Relaxed structures from a DFT study of interstitial N at the asymmetric 70° grain boundary (10 -6 -4 1)/(8 -6 -2 -9) in hcp Ru

They can include metastable forms and reference structures, such as a clean host or a free molecule. Learned potentials proposed many of the starting structures, and made any amorphous part.

The boundary with its guests taken out again (Ru236), relaxed in r2SCAN:
236
Lattice="9.7382 0 -0.0102 4.1066 10.3436 0.0007 1.9198 -5.0547 32.1904" pbc="T T T"
Ru 10.279 10.178 0.026
Ru 6.545 8.134 0.321
Ru 3.91 8.487 0.29
Ru 9.914 6.444 0.541
Ru 2.799 6.115 0.569
Ru 8.797 4.07 0.798
Ru 6.177 4.414 0.778
Ru 2.449 2.377 1.019
Ru 5.062 2.043 1.08
Ru 1.319 0.011 1.343
Ru 8.416 0.346 1.312
Ru 8.787 8.667 1.613
Ru 11.404 8.319 1.674
Ru 7.656 6.282 1.924
Ru 5.03 6.625 1.887
Ru 3.935 4.25 2.136
Ru 11.056 4.585 2.091
Ru 9.94 2.193 2.389
Ru 7.308 2.55 2.404
Ru 6.167 0.195 2.702
Ru 3.553 0.506 2.662
Ru 3.913 8.856 2.924
Ru 6.505 8.492 2.984
Ru 9.933 6.8 3.242
Ru 12.533 6.493 3.277
Ru 8.822 4.406 3.435
Ru 6.181 4.758 3.483
Ru 5.058 2.386 3.74
Ru 2.451 2.701 3.715
Ru 8.394 0.7 3.944
Ru 1.336 0.347 4.005
Ru 8.847 9 4.228
Ru 11.422 8.708 4.413
Ru 7.619 6.651 4.538
Ru 5.021 7.044 4.637
Ru 3.938 4.627 4.747
Ru 11.019 4.89 4.75
Ru 9.966 2.523 4.975
Ru 7.295 2.913 5.073
Ru 3.576 0.812 5.366
Ru 6.172 0.505 5.486
Ru 8.77 4.875 5.96
Ru 12.256 6.793 5.998
Ru 9.733 7.279 5.993
Ru 6.963 8.704 5.991
Ru 6.142 5.236 6.224
Ru 5.002 2.846 6.252
Ru 8.635 0.196 6.425
Ru 2.346 2.883 6.492
Ru 1.367 0.333 6.59
Ru 4.396 8.415 6.679
Ru 3.67 4.978 7.168
Ru 9.492 2.481 7.34
Ru 10.787 4.952 7.438
Ru 11.329 8.771 7.376
Ru 6.968 1.913 7.661
Ru 7.721 6.887 7.798
Ru 4.754 -1.061 7.999
Ru 7.95 4.324 8.139
Ru 4.215 1.542 8.151
Ru 5.142 6.584 8.465
Ru 6.208 8.961 8.531
Ru 5.487 3.933 8.578
Ru 1.653 1.342 8.784
Ru 12.169 6.317 9.001
Ru 2.761 3.617 9.064
Ru 8.801 0.897 9.23
Ru 13.317 8.621 9.245
Ru 9.537 5.891 9.521
Ru 6.157 0.498 9.701
Ru 9.949 3.282 9.669
Ru 10.675 8.297 9.795
Ru 6.909 5.532 10.094
Ru 7.298 2.827 10.155
Ru 3.554 0.111 10.271
Ru 8.046 7.898 10.268
Ru 4.674 2.487 10.643
Ru 4.303 5.163 10.573
Ru 10.684 -0.211 10.811
Ru 5.431 7.546 10.878
Ru 11.444 4.81 11.145
Ru 11.816 2.148 11.231
Ru 8.049 -0.587 11.372
Ru 12.551 7.175 11.43
Ru 9.183 1.773 11.718
Ru 8.804 4.424 11.673
Ru 5.418 -0.95 11.903
Ru 9.922 6.799 11.956
Ru 6.544 1.404 12.234
Ru 6.178 4.04 12.206
Ru 2.819 -1.312 12.434
Ru 7.306 6.432 12.5
Ru 3.568 3.676 12.734
Ru 3.938 1.05 12.778
Ru 9.932 -1.672 12.994
Ru 4.682 6.061 13.026
Ru 11.051 0.685 13.312
Ru 10.67 3.309 13.272
Ru 7.311 -2.041 13.528
Ru 11.797 5.686 13.576
Ru 8.43 0.312 13.846
Ru 8.048 2.93 13.796
Ru 9.175 5.32 14.111
Ru 8.799 7.931 14.063
Ru 5.432 2.568 14.338
Ru 5.808 -0.052 14.379
Ru 6.553 4.95 14.645
Ru 6.174 7.565 14.599
Ru 3.186 -0.422 14.912
Ru 2.812 2.201 14.872
Ru 13.294 7.19 15.134
Ru 3.933 4.577 15.182
Ru 9.925 1.832 15.409
Ru 10.303 -0.78 15.455
Ru 11.048 4.21 15.716
Ru 10.669 6.825 15.673
Ru 7.305 1.466 15.949
Ru 7.682 -1.153 15.991
Ru 8.426 3.839 16.246
Ru 8.049 6.457 16.204
Ru 5.061 -1.521 16.522
Ru 4.683 1.095 16.479
Ru 5.428 6.084 16.74
Ru 5.806 3.473 16.786
Ru 11.798 0.727 17.013
Ru 2.437 -1.886 17.061
Ru 12.919 3.103 17.322
Ru 12.544 5.727 17.283
Ru 9.178 0.354 17.55
Ru 9.557 -2.261 17.596
Ru 9.923 5.356 17.816
Ru 10.299 2.737 17.856
Ru 6.932 -2.627 18.131
Ru 6.556 -0.016 18.084
Ru 7.301 4.993 18.349
Ru 7.683 2.374 18.398
Ru 3.934 -0.381 18.618
Ru 8.42 7.346 18.667
Ru 5.061 1.995 18.923
Ru 4.68 4.619 18.883
Ru 11.049 -0.756 19.168
Ru 5.799 6.976 19.201
Ru 11.792 4.254 19.417
Ru 12.163 1.628 19.461
Ru 8.425 -1.127 19.695
Ru 12.912 6.616 19.76
Ru 9.552 1.265 19.989
Ru 9.187 3.9 19.961
Ru 5.809 -1.495 20.239
Ru 10.313 6.255 20.292
Ru 6.927 0.881 20.522
Ru 6.548 3.531 20.477
Ru 3.18 -1.871 20.765
Ru 7.682 5.891 20.823
Ru 4.287 0.495 21.05
Ru 3.914 3.156 20.964
Ru 10.3 -2.242 21.317
Ru 5.047 5.515 21.384
Ru 11.427 0.141 21.622
Ru 11.057 2.818 21.552
Ru 7.685 -2.594 21.927
Ru 12.177 5.193 21.923
Ru 8.433 2.478 22.04
Ru 8.821 -0.228 22.101
Ru 5.055 -2.992 22.4
Ru 5.782 2.022 22.526
Ru 9.573 4.806 22.493
Ru 6.194 -0.587 22.674
Ru 2.414 -3.317 22.95
Ru 6.93 4.408 22.965
Ru 12.97 1.687 23.13
Ru 3.562 -1.012 23.194
Ru 14.078 3.962 23.411
Ru 10.244 1.372 23.616
Ru 9.523 -3.656 23.664
Ru 10.589 -1.28 23.73
Ru 11.516 3.762 24.044
Ru 7.781 0.98 24.056
Ru 10.977 6.365 24.195
Ru 8.01 -1.582 24.397
Ru 8.762 3.391 24.534
Ru 4.401 -3.467 24.819
Ru 4.944 0.352 24.756
Ru 6.239 2.824 24.855
Ru 12.061 0.326 25.027
Ru 11.335 -3.111 25.516
Ru 14.364 4.971 25.605
Ru 13.385 2.422 25.703
Ru 7.096 5.109 25.77
Ru 10.729 2.458 25.942
Ru 9.589 0.069 25.97
Ru 8.768 -3.4 26.203
Ru 5.997 -1.974 26.202
Ru 3.475 -1.489 26.197
Ru 6.961 0.43 26.234
Ru 9.559 4.799 26.709
Ru 12.155 4.493 26.828
Ru 8.436 2.392 27.122
Ru 5.765 2.781 27.22
Ru 4.712 0.414 27.445
Ru 11.793 0.677 27.448
Ru 10.71 -1.74 27.558
Ru 8.112 -1.347 27.657
Ru 4.309 -3.403 27.782
Ru 6.884 -3.696 27.967
Ru 14.395 4.957 28.19
Ru 7.337 4.604 28.251
Ru 13.28 2.603 28.48
Ru 10.673 2.919 28.455
Ru 9.55 0.546 28.711
Ru 6.909 0.899 28.76
Ru 3.198 -1.189 28.918
Ru 5.798 -1.496 28.953
Ru 9.226 -3.188 29.211
Ru 11.818 -3.551 29.271
Ru 12.178 4.798 29.533
Ru 9.564 5.11 29.493
Ru 8.423 2.754 29.791
Ru 5.791 3.111 29.806
Ru 4.675 0.719 30.104
Ru 11.796 1.054 30.058
Ru 10.701 -1.321 30.308
Ru 8.074 -0.978 30.271
Ru 4.327 -3.014 30.52
Ru 6.944 -3.363 30.582
Ru 7.315 4.958 30.882
Ru 14.412 5.294 30.852
Ru 10.669 3.262 31.115
Ru 13.282 2.928 31.176
Ru 9.554 0.89 31.417
Ru 6.934 1.234 31.397
Ru 12.932 -0.81 31.625
Ru 5.817 -1.139 31.653
Ru 11.821 -3.183 31.905
Ru 9.186 -2.829 31.873
Ru 5.452 -4.873 32.168
